Relaxed structures: Pa-3 MgTe2(110) on Cmc21 BaZnF4(010)

1 cell of MgTe2(110) on 3 of BaZnF4(010), with [001] along [10-1]; the film is strained by +3.6% and +0.2% in the plane and −1.0% along its normal. The learned potential PET-MAD placed the film on the substrate, for up to three pairs of terminations. DFT then relaxed up to 6 Å on each side of the interface, with the rest of the substrate held and the rest of the film rigid, and the same atoms of each slab alone.

The interface (18 Ba, 72 F, 18 Mg, 36 Te and 18 Zn atoms), relaxed in r2SCAN+rVV10:
162
Lattice="4.2128 5.7647 0 -8.4256 5.7647 0 0 0 57.6" pbc="T T F"
F -6.321 4.337 7.254
F -2.108 4.337 7.254
F 2.104 4.337 7.254
F -2.107 1.526 7.682
F -6.319 7.291 7.682
F -2.107 7.291 7.682
Ba -4.216 2.943 8.194
Ba -0.003 2.943 8.194
Ba -4.216 8.707 8.194
Zn -6.32 5.641 8.692
Zn -2.107 5.641 8.692
Zn 2.106 5.641 8.692
F -4.212 5.594 8.947
F 0.001 5.594 8.947
F -4.212 11.359 8.947
F -2.105 3.821 9.778
F 2.108 3.821 9.778
F -2.105 9.586 9.778
F -6.318 6.627 10.441
F -2.105 6.627 10.441
F 2.107 6.627 10.441
F 0.001 2.649 11.181
F -4.212 8.413 11.181
F 0.001 8.413 11.181
Zn -2.106 2.677 11.376
Zn -6.319 8.441 11.376
Zn -2.106 8.441 11.376
Ba -4.213 5.754 12.157
Ba 0 5.754 12.157
Ba -4.213 11.519 12.157
F -2.106 4.236 12.546
F 2.106 4.236 12.546
F -2.106 10.001 12.546
F -2.106 1.475 12.95
F -6.319 7.24 12.95
F -2.106 7.24 12.95
F -4.213 4.358 14.378
F 0 4.358 14.378
F -4.213 10.122 14.378
F 0 1.354 14.782
F -4.213 7.119 14.782
F 0 7.119 14.782
Ba -2.106 2.872 15.171
Ba -6.319 8.636 15.171
Ba -2.106 8.636 15.171
Zn -4.213 5.557 15.964
Zn 0 5.557 15.964
Zn -4.213 11.321 15.964
F -6.319 5.519 16.137
F -2.106 5.519 16.137
F 2.106 5.519 16.137
F -4.213 3.696 16.846
F 0 3.696 16.846
F -4.213 9.46 16.846
F 0 0.813 17.645
F -4.213 6.578 17.645
F 0 6.578 17.645
F -2.106 2.636 18.354
F -6.319 8.401 18.354
F -2.106 8.401 18.354
Zn 0 2.674 18.527
Zn -4.213 8.439 18.527
Zn 0 8.439 18.527
Ba -6.319 5.754 19.32
Ba -2.106 5.754 19.32
Ba 2.106 5.754 19.32
F -4.213 4.236 19.709
F 0 4.236 19.709
F -4.213 10.001 19.709
F 0 1.475 20.113
F -4.213 7.24 20.113
F 0 7.24 20.113
F -6.319 4.358 21.541
F -2.106 4.358 21.541
F 2.106 4.358 21.541
F -6.319 7.119 21.945
F -2.106 7.119 21.945
F 2.106 7.119 21.945
Ba 0.007 2.852 22.362
Ba -4.211 8.63 22.363
Ba -0.016 8.602 22.391
Zn 2.094 5.545 23.117
Zn -6.334 5.561 23.117
Zn -2.076 5.583 23.091
F 0.008 5.505 23.235
F -4.214 5.535 23.294
F -4.221 11.318 23.312
F 2.114 3.689 23.977
F -2.118 9.544 24.073
F -2.11 4.054 24.391
F 2.033 6.803 24.634
F -2.012 6.859 24.587
F -6.325 6.643 24.799
F -4.287 8.316 25.412
F -0.018 2.626 25.457
F 0.08 8.577 25.605
Zn -6.369 8.4 25.765
Zn -2.042 2.76 25.902
Zn -2.221 8.497 25.856
Ba -4.119 5.578 26.1
Ba 4.123 5.679 26.219
Ba -0.008 5.915 26.274
F 1.93 4.363 26.513
F -6.259 4.451 26.66
F -2.227 6.994 27.065
F -1.962 1.399 27.212
F -2.015 4.229 27.364
F -6.581 7.137 27.472
Te -4.308 9.001 28.61
Mg -2.097 4.228 29.426
Mg -6.261 7.179 29.448
Te -0.281 8.365 29.453
Te 0.435 5.688 29.645
Te -3.608 10.728 30.586
Te -3.759 6.335 30.679
Te -1.314 2.713 31.798
Te 1.473 2.735 31.9
Mg 2.225 5.619 31.938
Mg -1.899 8.564 31.89
Te -4.491 4.952 33.024
Te -0.329 6.386 33.218
Mg -6.199 7.034 34.347
Te -3.643 8.607 34.343
Mg -1.986 4.153 34.352
Te 3.886 5.465 34.35
Te 0.574 7.689 35.479
Te 0.573 3.375 35.686
Te -5.484 5.596 36.814
Te -2.698 5.603 36.814
Mg 2.23 5.597 36.812
Mg -1.985 8.483 36.815
Te -0.327 2.056 37.942
Te -4.544 9.264 38.149
Mg -1.987 4.152 39.278
Te 0.57 5.725 39.274
Mg -6.199 7.035 39.283
Te -0.327 8.348 39.281
Te -3.639 10.571 40.41
Te -3.64 6.257 40.617
Te -1.271 2.713 41.745
Te 1.515 2.72 41.745
Mg 2.228 5.601 41.746
Mg -1.983 8.479 41.744
Te -4.54 4.938 42.874
Te -0.331 6.382 43.08
Mg -1.986 4.153 44.214
Te 3.886 5.465 44.212
Mg -6.199 7.034 44.209
Te -3.643 8.607 44.205
Te 0.56 7.66 45.372
Te 0.552 3.347 45.467
Te -5.448 5.562 46.552
Te -2.685 5.695 46.621
Mg 2.13 5.474 46.718
Mg -1.923 8.502 46.786
Te -0.263 1.904 47.736
Te -4.423 9.322 48.236
Mg -1.926 3.955 48.656
Mg -6.202 7.016 48.812
Te 0.438 5.622 49.135
Te -0.202 8.336 49.204
Te -3.529 10.941 50.326

The strained slab of Pa-3 MgTe2(110) alone (18 Mg and 36 Te atoms), relaxed in r2SCAN+rVV10:
54
Lattice="4.2128 5.7647 0 -8.4256 5.7647 0 0 0 35.84" pbc="T T F"
Te -4.709 8.946 6.856
Te 0.406 5.734 7.969
Te -0.264 8.442 8.023
Mg -6.232 7.077 8.344
Mg -2.091 4.344 8.515
Te -3.805 10.535 8.96
Te -3.759 6.396 9.447
Mg 2.107 5.579 10.405
Mg -1.933 8.601 10.457
Te -1.338 2.63 10.574
Te 1.43 2.744 10.626
Te -4.567 4.971 11.708
Te -0.367 6.412 11.829
Mg -2.035 4.158 12.992
Te 3.837 5.47 12.99
Mg -6.248 7.04 12.987
Te -3.692 8.613 12.983
Te 0.525 7.694 14.119
Te 0.524 3.38 14.326
Te -5.532 5.601 15.454
Te -2.747 5.608 15.454
Mg 2.181 5.602 15.453
Mg -2.034 8.489 15.455
Te -0.376 2.061 16.582
Te -4.593 9.269 16.789
Mg -2.035 4.157 17.918
Te 0.521 5.73 17.914
Mg -6.248 7.041 17.923
Te -0.375 8.353 17.921
Te -3.688 10.577 19.05
Te -3.688 6.263 19.257
Te -1.319 2.718 20.385
Te 1.466 2.725 20.385
Mg 2.179 5.606 20.386
Mg -2.032 8.484 20.384
Te -4.589 4.944 21.514
Te -0.38 6.387 21.72
Mg -6.248 7.04 22.849
Te -3.692 8.613 22.846
Mg -2.035 4.158 22.854
Te 3.837 5.47 22.852
Te 0.511 7.666 24.012
Te 0.503 3.353 24.107
Te -5.497 5.567 25.192
Te -2.734 5.7 25.261
Mg 2.081 5.48 25.358
Mg -1.972 8.508 25.426
Te -0.311 1.91 26.377
Te -4.472 9.328 26.876
Mg -1.975 3.96 27.296
Mg -6.251 7.021 27.452
Te 0.389 5.628 27.775
Te -0.251 8.341 27.844
Te -3.578 10.947 28.966
